Relaxed structures from a DFT study of CHF3 adsorbed on hydroxylated rutile SnO2(110), with 4.7 terminal OH and 4.7 bridging OH per nm²

They can include metastable forms and reference structures, such as a clean host or a free molecule. Learned potentials proposed many of the starting structures, and made any amorphous part.

A slab (CF3H25O108Sn48), relaxed in r2SCAN+rVV10 with the first 90 atoms held:
185
Lattice="11.7086 0 0 4.0184 10.9974 0 0 0 32" pbc="T T F"
H 0.828 0.143 5.003
H 3.453 1.976 5.006
H 6.062 3.806 5
H 8.692 5.643 5.003
H 11.317 7.475 5.007
H 13.927 9.304 5.001
O 2.922 1.295 5.444
O 5.537 3.125 5.444
O 8.164 4.962 5.444
O 10.786 6.794 5.445
O 13.402 8.622 5.445
O 4.319 10.459 5.444
H 6.565 1.755 5.693
H 9.187 3.588 5.692
H 11.807 5.422 5.694
H 2.718 7.256 5.695
H 5.341 9.089 5.694
H 7.963 10.921 5.693
O 7.095 1.01 6.107
O 9.716 2.843 6.107
O 12.337 4.676 6.109
O 3.249 6.51 6.108
O 5.871 8.343 6.108
O 8.492 10.176 6.108
O 9.669 0.12 7.24
O 12.29 1.953 7.241
O 3.202 3.786 7.242
O 5.824 5.619 7.24
O 8.445 7.452 7.241
O 11.066 9.284 7.242
Sn 2.659 1.777 7.392
Sn 5.279 3.61 7.392
Sn 7.901 5.443 7.391
Sn 10.522 7.275 7.392
Sn 13.143 9.109 7.392
Sn 4.056 10.942 7.392
Sn 8.5 1.793 7.465
Sn 11.122 3.626 7.466
Sn 2.034 5.459 7.466
Sn 4.655 7.292 7.465
Sn 7.277 9.125 7.465
Sn 9.898 10.958 7.466
O 4.719 1.633 7.638
O 7.339 3.466 7.635
O 9.961 5.299 7.638
O 12.582 7.132 7.638
O 3.494 8.965 7.635
O 6.116 10.798 7.637
O 7.262 0.776 8.745
O 9.883 2.609 8.745
O 12.504 4.442 8.746
O 3.417 6.274 8.745
O 6.038 8.107 8.745
O 8.659 9.94 8.746
O 11.658 0.071 9.449
O 2.571 1.904 9.449
O 5.192 3.738 9.449
O 7.813 5.571 9.449
O 10.434 7.403 9.45
O 13.056 9.236 9.45
Sn 1.314 0.911 10.747
O 5.114 1.058 10.712
Sn 3.936 2.744 10.747
O 7.735 2.891 10.712
Sn 6.556 4.577 10.747
O 10.356 4.724 10.713
Sn 9.178 6.41 10.747
O 12.977 6.557 10.713
Sn 11.799 8.243 10.747
O 3.89 8.39 10.713
Sn 14.42 10.076 10.748
O 6.511 10.223 10.714
Sn 7.173 0.904 10.802
Sn 9.794 2.737 10.802
Sn 12.415 4.57 10.802
Sn 3.328 6.403 10.802
Sn 5.949 8.236 10.802
Sn 8.57 10.069 10.803
O 9.226 0.759 10.857
O 11.847 2.592 10.857
O 2.76 4.425 10.857
O 5.381 6.258 10.858
O 8.002 8.091 10.858
O 10.623 9.924 10.857
O 2.657 1.782 12.054
O 5.278 3.615 12.054
O 7.899 5.448 12.054
O 10.52 7.28 12.055
O 13.141 9.114 12.055
O 4.054 10.947 12.054
O 7.122 0.975 12.848
O 9.744 2.81 12.848
O 12.364 4.642 12.848
O 3.278 6.475 12.848
O 5.899 8.307 12.849
O 8.521 10.141 12.849
O 9.643 0.165 14.045
O 12.263 1.998 14.043
O 3.175 3.83 14.043
O 5.796 5.664 14.044
O 8.418 7.496 14.043
O 11.039 9.33 14.044
Sn 11.695 0.02 14.101
Sn 2.607 1.852 14.101
Sn 5.228 3.685 14.099
Sn 7.849 5.519 14.098
Sn 10.471 7.352 14.099
Sn 13.092 9.185 14.101
Sn 5.844 0.013 14.159
O 4.666 1.698 14.188
Sn 8.466 1.846 14.153
O 7.287 3.532 14.19
Sn 11.088 3.679 14.156
O 9.908 5.365 14.192
Sn 13.708 5.511 14.154
O 12.53 7.198 14.19
Sn 4.621 7.345 14.155
O 3.443 9.031 14.19
Sn 7.243 9.178 14.153
O 6.064 10.863 14.192
O 7.214 0.85 15.451
O 9.833 2.681 15.451
O 12.453 4.517 15.454
O 3.364 6.349 15.451
O 5.989 8.185 15.454
O 8.605 10.01 15.456
O 11.612 0.145 16.16
O 2.517 1.978 16.158
O 5.137 3.813 16.152
O 7.759 5.65 16.154
O 10.383 7.481 16.154
O 13.004 9.311 16.157
O 5.061 1.122 17.241
O 7.686 2.955 17.256
O 10.305 4.785 17.258
O 12.926 6.62 17.269
O 3.834 8.452 17.255
O 6.465 10.284 17.29
Sn 1.282 0.962 17.443
Sn 3.903 2.793 17.435
Sn 6.522 4.624 17.43
Sn 9.149 6.457 17.425
Sn 11.766 8.293 17.439
Sn 14.386 10.126 17.436
Sn 7.12 0.979 17.507
Sn 9.743 2.809 17.509
Sn 12.364 4.643 17.515
Sn 3.277 6.474 17.507
Sn 5.893 8.31 17.509
Sn 8.523 10.144 17.516
O 9.199 0.802 17.663
O 11.819 2.634 17.664
O 2.733 4.468 17.662
O 5.355 6.297 17.652
O 7.976 8.132 17.697
O 10.599 9.966 17.652
O 2.687 1.75 18.795
O 5.311 3.575 18.789
O 7.931 5.406 18.788
O 10.54 7.247 18.793
O 13.171 9.077 18.795
O 4.085 10.904 18.797
H 3.222 1.013 19.218
H 5.845 2.827 19.2
H 8.465 4.66 19.206
H 11.067 6.505 19.218
H 13.701 8.335 19.211
H 4.61 10.162 19.216
O 6.847 1.464 19.45
O 9.48 3.307 19.452
O 12.097 5.133 19.457
O 3.039 6.972 19.454
O 5.61 8.731 19.466
O 8.331 10.703 19.451
H 6.278 0.798 19.866
H 8.966 2.628 19.911
H 11.567 4.458 19.905
H 2.54 6.29 19.924
H 5.001 8.08 19.85
H 7.985 10.015 20.034
H 7.613 7.347 20.182
C 7.867 7.374 21.238
F 8.9 6.566 21.51
F 8.215 8.626 21.606
F 6.829 6.998 21.991

A slab (CF3H25O108Sn48), relaxed in r2SCAN+rVV10 with the first 90 atoms held:
185
Lattice="11.7086 0 0 4.0184 10.9974 0 0 0 32" pbc="T T F"
H 0.828 0.143 5.003
H 3.453 1.976 5.006
H 6.062 3.806 5
H 8.692 5.643 5.003
H 11.317 7.475 5.007
H 13.927 9.304 5.001
O 2.922 1.295 5.444
O 5.537 3.125 5.444
O 8.164 4.962 5.444
O 10.786 6.794 5.445
O 13.402 8.622 5.445
O 4.319 10.459 5.444
H 6.565 1.755 5.693
H 9.187 3.588 5.692
H 11.807 5.422 5.694
H 2.718 7.256 5.695
H 5.341 9.089 5.694
H 7.963 10.921 5.693
O 7.095 1.01 6.107
O 9.716 2.843 6.107
O 12.337 4.676 6.109
O 3.249 6.51 6.108
O 5.871 8.343 6.108
O 8.492 10.176 6.108
O 9.669 0.12 7.24
O 12.29 1.953 7.241
O 3.202 3.786 7.242
O 5.824 5.619 7.24
O 8.445 7.452 7.241
O 11.066 9.284 7.242
Sn 2.659 1.777 7.392
Sn 5.279 3.61 7.392
Sn 7.901 5.443 7.391
Sn 10.522 7.275 7.392
Sn 13.143 9.109 7.392
Sn 4.056 10.942 7.392
Sn 8.5 1.793 7.465
Sn 11.122 3.626 7.466
Sn 2.034 5.459 7.466
Sn 4.655 7.292 7.465
Sn 7.277 9.125 7.465
Sn 9.898 10.958 7.466
O 4.719 1.633 7.638
O 7.339 3.466 7.635
O 9.961 5.299 7.638
O 12.582 7.132 7.638
O 3.494 8.965 7.635
O 6.116 10.798 7.637
O 7.262 0.776 8.745
O 9.883 2.609 8.745
O 12.504 4.442 8.746
O 3.417 6.274 8.745
O 6.038 8.107 8.745
O 8.659 9.94 8.746
O 11.658 0.071 9.449
O 2.571 1.904 9.449
O 5.192 3.738 9.449
O 7.813 5.571 9.449
O 10.434 7.403 9.45
O 13.056 9.236 9.45
Sn 1.314 0.911 10.747
O 5.114 1.058 10.712
Sn 3.936 2.744 10.747
O 7.735 2.891 10.712
Sn 6.556 4.577 10.747
O 10.356 4.724 10.713
Sn 9.178 6.41 10.747
O 12.977 6.557 10.713
Sn 11.799 8.243 10.747
O 3.89 8.39 10.713
Sn 14.42 10.076 10.748
O 6.511 10.223 10.714
Sn 7.173 0.904 10.802
Sn 9.794 2.737 10.802
Sn 12.415 4.57 10.802
Sn 3.328 6.403 10.802
Sn 5.949 8.236 10.802
Sn 8.57 10.069 10.803
O 9.226 0.759 10.857
O 11.847 2.592 10.857
O 2.76 4.425 10.857
O 5.381 6.258 10.858
O 8.002 8.091 10.858
O 10.623 9.924 10.857
O 2.657 1.782 12.054
O 5.278 3.615 12.054
O 7.899 5.448 12.054
O 10.52 7.28 12.055
O 13.141 9.114 12.055
O 4.054 10.947 12.054
O 7.122 0.976 12.848
O 9.744 2.81 12.848
O 12.364 4.642 12.848
O 3.277 6.475 12.848
O 5.899 8.308 12.848
O 8.521 10.141 12.849
O 9.643 0.165 14.045
O 12.263 1.998 14.043
O 3.175 3.83 14.043
O 5.796 5.664 14.043
O 8.418 7.496 14.044
O 11.039 9.33 14.044
Sn 11.695 0.02 14.101
Sn 2.607 1.853 14.101
Sn 5.228 3.686 14.099
Sn 7.849 5.519 14.097
Sn 10.471 7.352 14.098
Sn 13.092 9.185 14.101
Sn 5.844 0.013 14.159
O 4.666 1.698 14.189
Sn 8.466 1.846 14.153
O 7.287 3.532 14.189
Sn 11.087 3.679 14.156
O 9.908 5.365 14.192
Sn 13.708 5.511 14.155
O 12.53 7.198 14.19
Sn 4.621 7.345 14.155
O 3.443 9.031 14.19
Sn 7.243 9.178 14.153
O 6.064 10.863 14.192
O 7.213 0.85 15.452
O 9.832 2.681 15.451
O 12.453 4.517 15.454
O 3.364 6.35 15.452
O 5.989 8.184 15.454
O 8.606 10.01 15.456
O 11.611 0.145 16.159
O 2.517 1.978 16.157
O 5.138 3.814 16.153
O 7.758 5.649 16.153
O 10.384 7.482 16.154
O 13.003 9.311 16.157
O 5.061 1.122 17.247
O 7.685 2.956 17.258
O 10.306 4.785 17.256
O 12.925 6.621 17.267
O 3.835 8.453 17.258
O 6.465 10.285 17.285
Sn 1.282 0.962 17.442
Sn 3.902 2.794 17.435
Sn 6.522 4.625 17.433
Sn 9.149 6.455 17.421
Sn 11.766 8.294 17.439
Sn 14.386 10.126 17.437
Sn 7.12 0.979 17.509
Sn 9.743 2.809 17.509
Sn 12.364 4.643 17.514
Sn 3.277 6.475 17.509
Sn 5.893 8.31 17.508
Sn 8.522 10.144 17.516
O 9.199 0.802 17.663
O 11.82 2.634 17.663
O 2.733 4.468 17.662
O 5.355 6.298 17.654
O 7.977 8.131 17.692
O 10.598 9.966 17.655
O 2.687 1.75 18.795
O 5.31 3.576 18.79
O 7.933 5.409 18.789
O 10.538 7.247 18.792
O 13.171 9.077 18.795
O 4.085 10.905 18.797
H 3.223 1.013 19.216
H 5.843 2.829 19.203
H 8.466 4.662 19.206
H 11.065 6.504 19.217
H 13.702 8.333 19.211
H 4.612 10.163 19.215
O 6.851 1.465 19.451
O 9.481 3.308 19.452
O 12.095 5.133 19.456
O 3.032 6.972 19.455
O 5.624 8.747 19.463
O 8.32 10.692 19.454
H 6.292 0.796 19.876
H 8.965 2.629 19.91
H 11.566 4.458 19.905
H 2.53 6.289 19.921
H 5.045 8.086 19.872
H 7.924 10.016 20.021
H 7.763 7.453 20.112
C 7.877 7.394 21.191
F 8.915 6.617 21.527
F 8.092 8.621 21.708
F 6.776 6.891 21.76
